Relaxed structures from a DFT study of EtCOOH adsorbed on bare Ru(0001)

They can include metastable forms and reference structures, such as a clean host or a free molecule. Learned potentials proposed many of the starting structures, and made any amorphous part.

A slab (C3H6O2Ru64), relaxed in r2SCAN+rVV10 with the first 32 atoms held:
75
Lattice="10.788 0 0 -5.394 9.3427 0 0 0 27" pbc="T T F"
Ru 0 1.557 5
Ru 2.697 1.557 5
Ru 5.394 1.557 5
Ru 8.091 1.557 5
Ru -1.349 3.893 5
Ru 1.349 3.893 5
Ru 4.045 3.893 5
Ru 6.743 3.893 5
Ru -2.697 6.229 5
Ru 0 6.229 5
Ru 2.697 6.229 5
Ru 5.394 6.229 5
Ru -4.045 8.564 5
Ru -1.349 8.564 5
Ru 1.349 8.564 5
Ru 4.045 8.564 5
Ru 1.349 0.779 7.126
Ru 4.045 0.779 7.126
Ru 6.743 0.779 7.126
Ru 9.44 0.779 7.126
Ru 0 3.114 7.126
Ru 2.697 3.114 7.126
Ru 5.394 3.114 7.126
Ru 8.091 3.114 7.126
Ru -1.349 5.45 7.126
Ru 1.349 5.45 7.126
Ru 4.045 5.45 7.126
Ru 6.743 5.45 7.126
Ru -2.697 7.786 7.126
Ru 0 7.786 7.126
Ru 2.697 7.786 7.126
Ru 5.394 7.786 7.126
Ru 2.703 1.554 9.247
Ru 8.101 1.552 9.248
Ru -1.339 3.888 9.247
Ru 1.36 3.887 9.237
Ru 6.751 3.888 9.242
Ru 0.011 6.224 9.247
Ru 2.705 6.224 9.247
Ru -4.04 8.56 9.247
Ru -1.34 8.559 9.241
Ru 1.358 8.558 9.247
Ru 4.056 8.557 9.237
Ru 0.007 1.553 9.255
Ru 5.401 1.55 9.252
Ru 4.055 3.887 9.25
Ru -2.688 6.226 9.252
Ru 5.404 6.224 9.25
Ru 1.354 0.776 11.344
Ru 4.078 0.786 11.287
Ru 6.753 0.773 11.299
Ru 9.416 0.772 11.292
Ru -0.006 3.139 11.291
Ru 2.716 3.135 11.291
Ru 5.397 3.11 11.296
Ru 8.101 3.109 11.298
Ru -1.338 5.444 11.298
Ru 1.35 5.438 11.299
Ru 4.048 5.449 11.298
Ru 6.748 5.45 11.296
Ru -2.687 7.755 11.287
Ru 0.002 7.784 11.297
Ru 2.708 7.79 11.299
Ru 5.386 7.76 11.292
O 1.696 0.601 13.445
H -0.338 1.752 13.429
C 1.067 0.978 14.44
O -0.072 1.621 14.387
H 3.681 0.568 15.313
H -2.556 8.367 15.338
C 1.582 0.72 15.819
C -2.479 9.335 15.834
H 0.803 0.161 16.349
H 1.636 1.69 16.324
H -2.151 9.172 16.86

A slab (C3H6O2Ru64), relaxed in r2SCAN+rVV10 with the first 32 atoms held:
75
Lattice="10.788 0 0 -5.394 9.3427 0 0 0 27" pbc="T T F"
Ru 0 1.557 5
Ru 2.697 1.557 5
Ru 5.394 1.557 5
Ru 8.091 1.557 5
Ru -1.349 3.893 5
Ru 1.349 3.893 5
Ru 4.045 3.893 5
Ru 6.743 3.893 5
Ru -2.697 6.229 5
Ru 0 6.229 5
Ru 2.697 6.229 5
Ru 5.394 6.229 5
Ru -4.045 8.564 5
Ru -1.349 8.564 5
Ru 1.349 8.564 5
Ru 4.045 8.564 5
Ru 1.349 0.779 7.126
Ru 4.045 0.779 7.126
Ru 6.743 0.779 7.126
Ru 9.44 0.779 7.126
Ru 0 3.114 7.126
Ru 2.697 3.114 7.126
Ru 5.394 3.114 7.126
Ru 8.091 3.114 7.126
Ru -1.349 5.45 7.126
Ru 1.349 5.45 7.126
Ru 4.045 5.45 7.126
Ru 6.743 5.45 7.126
Ru -2.697 7.786 7.126
Ru 0 7.786 7.126
Ru 2.697 7.786 7.126
Ru 5.394 7.786 7.126
Ru 0.009 1.552 9.242
Ru 5.401 1.552 9.247
Ru -1.34 3.887 9.243
Ru 1.36 3.888 9.25
Ru 4.056 3.887 9.242
Ru -2.687 6.223 9.243
Ru 0.01 6.226 9.249
Ru 2.708 6.224 9.247
Ru 5.402 6.224 9.246
Ru -4.034 8.56 9.243
Ru -1.342 8.559 9.249
Ru 1.358 8.56 9.242
Ru 4.055 8.558 9.247
Ru 2.705 1.551 9.251
Ru 8.098 1.551 9.253
Ru 6.751 3.887 9.252
Ru 1.33 0.776 11.293
Ru 4.054 0.777 11.347
Ru 6.775 0.782 11.289
Ru 9.451 0.772 11.299
Ru 0.01 3.108 11.295
Ru 2.687 3.131 11.289
Ru 5.418 3.136 11.29
Ru 8.095 3.111 11.296
Ru 1.357 5.45 11.298
Ru 4.05 5.444 11.298
Ru -1.343 5.453 11.295
Ru 6.748 5.454 11.297
Ru -2.705 7.759 11.294
Ru 0.013 7.757 11.288
Ru 2.699 7.784 11.298
Ru 5.407 7.79 11.302
H -3.047 9.145 13.444
O 4.405 0.915 13.451
C 3.783 0.53 14.447
O -2.765 9.256 14.399
H 6.42 0.819 15.288
H 5.645 2.396 15.352
C 4.325 0.747 15.823
C 5.687 1.417 15.83
H -1.05 9.111 16.314
H 3.577 1.33 16.37
H 6.037 1.548 16.854

A slab (C3H6O2Ru64), relaxed in r2SCAN+rVV10 with the first 32 atoms held:
75
Lattice="10.788 0 0 -5.394 9.3427 0 0 0 27" pbc="T T F"
Ru 0 1.557 5
Ru 2.697 1.557 5
Ru 5.394 1.557 5
Ru 8.091 1.557 5
Ru -1.349 3.893 5
Ru 1.349 3.893 5
Ru 4.045 3.893 5
Ru 6.743 3.893 5
Ru -2.697 6.229 5
Ru 0 6.229 5
Ru 2.697 6.229 5
Ru 5.394 6.229 5
Ru -4.045 8.564 5
Ru -1.349 8.564 5
Ru 1.349 8.564 5
Ru 4.045 8.564 5
Ru 1.349 0.779 7.126
Ru 4.045 0.779 7.126
Ru 6.743 0.779 7.126
Ru 9.44 0.779 7.126
Ru 0 3.114 7.126
Ru 2.697 3.114 7.126
Ru 5.394 3.114 7.126
Ru 8.091 3.114 7.126
Ru -1.349 5.45 7.126
Ru 1.349 5.45 7.126
Ru 4.045 5.45 7.126
Ru 6.743 5.45 7.126
Ru -2.697 7.786 7.126
Ru 0 7.786 7.126
Ru 2.697 7.786 7.126
Ru 5.394 7.786 7.126
Ru 0.007 1.555 9.23
Ru 2.713 1.554 9.226
Ru -1.349 3.893 9.237
Ru 1.358 3.893 9.242
Ru -2.683 6.222 9.249
Ru 0.007 6.225 9.245
Ru -4.037 8.543 9.217
Ru -1.341 8.56 9.249
Ru 1.36 8.563 9.245
Ru 8.102 1.543 9.264
Ru 5.408 1.552 9.259
Ru 4.051 3.886 9.271
Ru 6.751 3.884 9.255
Ru 2.71 6.227 9.253
Ru 5.397 6.213 9.25
Ru 4.053 8.562 9.253
Ru 1.353 0.752 11.277
Ru 4.066 0.767 11.308
Ru 6.739 0.774 11.305
Ru 9.469 0.779 11.342
Ru 0.053 3.147 11.3
Ru 2.659 3.131 11.325
Ru 5.428 3.116 11.3
Ru 8.071 3.123 11.291
Ru 6.756 5.448 11.299
Ru -1.352 5.459 11.292
Ru 1.364 5.5 11.289
Ru 4.056 5.456 11.303
Ru 5.4 7.741 11.284
Ru -2.691 7.765 11.287
Ru 0.007 7.787 11.298
Ru 2.695 7.783 11.298
O 0.974 2.696 13.126
C 0.887 1.334 13.241
O -0.543 0.957 13.434
H 3.631 0.508 13.529
H -0.97 1.697 13.897
H 3.364 2.132 14.229
C 1.668 0.784 14.42
C 3.158 1.069 14.362
H -3.916 9.053 14.478
H 3.662 0.727 15.267
H 1.247 1.244 15.326

A slab (C3H6O2Ru64), relaxed in r2SCAN+rVV10 with the first 32 atoms held:
75
Lattice="10.788 0 0 -5.394 9.3427 0 0 0 27" pbc="T T F"
Ru 0 1.557 5
Ru 2.697 1.557 5
Ru 5.394 1.557 5
Ru 8.091 1.557 5
Ru -1.349 3.893 5
Ru 1.349 3.893 5
Ru 4.045 3.893 5
Ru 6.743 3.893 5
Ru -2.697 6.229 5
Ru 0 6.229 5
Ru 2.697 6.229 5
Ru 5.394 6.229 5
Ru -4.045 8.564 5
Ru -1.349 8.564 5
Ru 1.349 8.564 5
Ru 4.045 8.564 5
Ru 1.349 0.779 7.126
Ru 4.045 0.779 7.126
Ru 6.743 0.779 7.126
Ru 9.44 0.779 7.126
Ru 0 3.114 7.126
Ru 2.697 3.114 7.126
Ru 5.394 3.114 7.126
Ru 8.091 3.114 7.126
Ru -1.349 5.45 7.126
Ru 1.349 5.45 7.126
Ru 4.045 5.45 7.126
Ru 6.743 5.45 7.126
Ru -2.697 7.786 7.126
Ru 0 7.786 7.126
Ru 2.697 7.786 7.126
Ru 5.394 7.786 7.126
Ru 0.008 1.553 9.247
Ru 8.101 1.553 9.247
Ru -1.339 3.886 9.246
Ru 1.359 3.885 9.237
Ru 4.052 3.89 9.246
Ru 6.751 3.888 9.241
Ru 0.009 6.223 9.247
Ru 5.401 6.226 9.247
Ru -1.34 8.559 9.242
Ru 1.359 8.558 9.248
Ru 4.058 8.558 9.237
Ru 2.707 1.552 9.251
Ru 5.403 1.555 9.253
Ru -2.69 6.222 9.252
Ru 2.705 6.226 9.255
Ru -4.036 8.558 9.251
Ru 1.35 0.777 11.298
Ru 4.051 0.778 11.296
Ru 6.753 0.771 11.299
Ru 9.441 0.766 11.299
Ru 0.011 3.118 11.3
Ru 2.689 3.085 11.29
Ru 5.403 3.084 11.288
Ru 8.094 3.113 11.296
Ru -1.339 5.443 11.298
Ru 1.323 5.444 11.289
Ru 4.052 5.447 11.345
Ru 6.775 5.456 11.286
Ru -2.693 7.781 11.296
Ru 0.01 7.78 11.298
Ru 2.692 7.81 11.293
Ru 5.411 7.805 11.293
O 4.312 5.151 13.448
H 2.34 6.405 13.417
C 3.58 5.377 14.42
O 2.492 6.102 14.364
H 4.388 2.827 14.875
H 2.69 2.969 15.344
C 3.711 3.231 15.628
C 3.877 4.751 15.743
H 4.91 4.994 16
H 3.215 5.171 16.498
H 3.933 2.758 16.585

A slab (C3H6O2Ru64), relaxed in rev-vdW-DF2 with the first 32 atoms held:
75
Lattice="10.8452 0 0 -5.4226 9.3922 0 0 0 27.1431" pbc="T T F"
Ru 0 1.565 5.026
Ru 2.711 1.565 5.026
Ru 5.423 1.565 5.026
Ru 8.134 1.565 5.026
Ru -1.356 3.914 5.026
Ru 1.356 3.914 5.026
Ru 4.066 3.914 5.026
Ru 6.779 3.914 5.026
Ru -2.711 6.262 5.026
Ru 0 6.262 5.026
Ru 2.711 6.262 5.026
Ru 5.423 6.262 5.026
Ru -4.066 8.609 5.026
Ru -1.356 8.609 5.026
Ru 1.356 8.609 5.026
Ru 4.066 8.609 5.026
Ru 1.356 0.783 7.164
Ru 4.066 0.783 7.164
Ru 6.779 0.783 7.164
Ru 9.49 0.783 7.164
Ru 0 3.131 7.164
Ru 2.711 3.131 7.164
Ru 5.423 3.131 7.164
Ru 8.134 3.131 7.164
Ru -1.356 5.479 7.164
Ru 1.356 5.479 7.164
Ru 4.066 5.479 7.164
Ru 6.779 5.479 7.164
Ru -2.711 7.827 7.164
Ru 0 7.827 7.164
Ru 2.711 7.827 7.164
Ru 5.423 7.827 7.164
Ru 0.005 1.563 9.303
Ru 2.716 1.563 9.296
Ru 5.427 1.559 9.299
Ru 8.142 1.561 9.295
Ru -1.348 3.909 9.295
Ru 1.366 3.909 9.285
Ru 4.074 3.908 9.298
Ru 6.785 3.91 9.29
Ru -2.704 6.261 9.299
Ru 0.008 6.258 9.294
Ru 2.717 6.258 9.294
Ru 5.431 6.258 9.298
Ru -4.062 8.607 9.296
Ru -1.349 8.606 9.289
Ru 1.363 8.604 9.294
Ru 4.076 8.604 9.285
Ru 4.098 0.789 11.349
Ru -2.701 7.797 11.349
Ru 1.356 0.782 11.41
Ru 6.785 0.777 11.359
Ru 9.465 0.778 11.352
Ru 5.424 3.127 11.357
Ru 8.141 3.127 11.359
Ru -0.007 3.155 11.352
Ru 2.727 3.152 11.354
Ru -1.347 5.475 11.359
Ru 1.356 5.468 11.36
Ru 4.067 5.478 11.358
Ru 6.782 5.479 11.357
Ru 0 7.827 11.357
Ru 2.721 7.832 11.36
Ru 5.412 7.801 11.353
O 1.644 0.572 13.521
H -0.377 1.787 13.487
C 0.982 0.916 14.517
O -0.141 1.602 14.459
H -2.747 8.242 15.368
H 3.559 0.38 15.495
C 1.429 0.552 15.903
C -2.676 9.18 15.936
H -4.815 9.363 16.357
H 1.479 1.487 16.485
H -2.406 8.938 16.972

A slab (C3H6O2Ru64), relaxed in vdW-DF2 with the first 32 atoms held:
75
Lattice="11.1785 0 0 -5.5893 9.6809 0 0 0 27.9774" pbc="T T F"
Ru 0 1.613 5.181
Ru 2.795 1.613 5.181
Ru 5.589 1.613 5.181
Ru 8.384 1.613 5.181
Ru -1.398 4.034 5.181
Ru 1.398 4.034 5.181
Ru 4.191 4.034 5.181
Ru 6.987 4.034 5.181
Ru -2.795 6.455 5.181
Ru 0 6.455 5.181
Ru 2.795 6.455 5.181
Ru 5.589 6.455 5.181
Ru -4.191 8.874 5.181
Ru -1.398 8.874 5.181
Ru 1.398 8.874 5.181
Ru 4.191 8.874 5.181
Ru 1.398 0.807 7.384
Ru 4.191 0.807 7.384
Ru 6.987 0.807 7.384
Ru 9.782 0.807 7.384
Ru 0 3.227 7.384
Ru 2.795 3.227 7.384
Ru 5.589 3.227 7.384
Ru 8.384 3.227 7.384
Ru -1.398 5.647 7.384
Ru 1.398 5.647 7.384
Ru 4.191 5.647 7.384
Ru 6.987 5.647 7.384
Ru -2.795 8.068 7.384
Ru 0 8.068 7.384
Ru 2.795 8.068 7.384
Ru 5.589 8.068 7.384
Ru 0.007 1.61 9.593
Ru 2.798 1.611 9.584
Ru 5.593 1.608 9.584
Ru 8.392 1.61 9.58
Ru -1.39 4.029 9.58
Ru 1.407 4.029 9.569
Ru 4.198 4.029 9.583
Ru 6.992 4.031 9.575
Ru -2.788 6.454 9.584
Ru 0.008 6.451 9.579
Ru 2.799 6.452 9.579
Ru 5.597 6.452 9.583
Ru -4.188 8.873 9.584
Ru -1.392 8.871 9.574
Ru 1.404 8.869 9.58
Ru 4.201 8.869 9.57
Ru 4.227 0.813 11.695
Ru 6.993 0.801 11.705
Ru 9.753 0.804 11.699
Ru 5.59 3.224 11.704
Ru 8.392 3.223 11.704
Ru -0.012 3.254 11.698
Ru 2.813 3.252 11.699
Ru -1.389 5.645 11.705
Ru 1.397 5.636 11.707
Ru 4.192 5.648 11.705
Ru 6.99 5.649 11.704
Ru -2.782 8.034 11.695
Ru 5.577 8.04 11.699
Ru -0.002 8.069 11.704
Ru 2.805 8.073 11.707
Ru 1.395 0.808 11.762
O 1.684 0.643 13.987
H -0.368 1.844 14.039
C 1.074 1.009 15.004
O -0.083 1.685 14.982
H 3.691 0.411 15.893
H -2.854 8.611 15.928
C 1.591 0.726 16.399
C -2.705 9.576 16.415
H 0.786 0.229 16.948
H 1.732 1.694 16.891
H -2.392 9.398 17.445
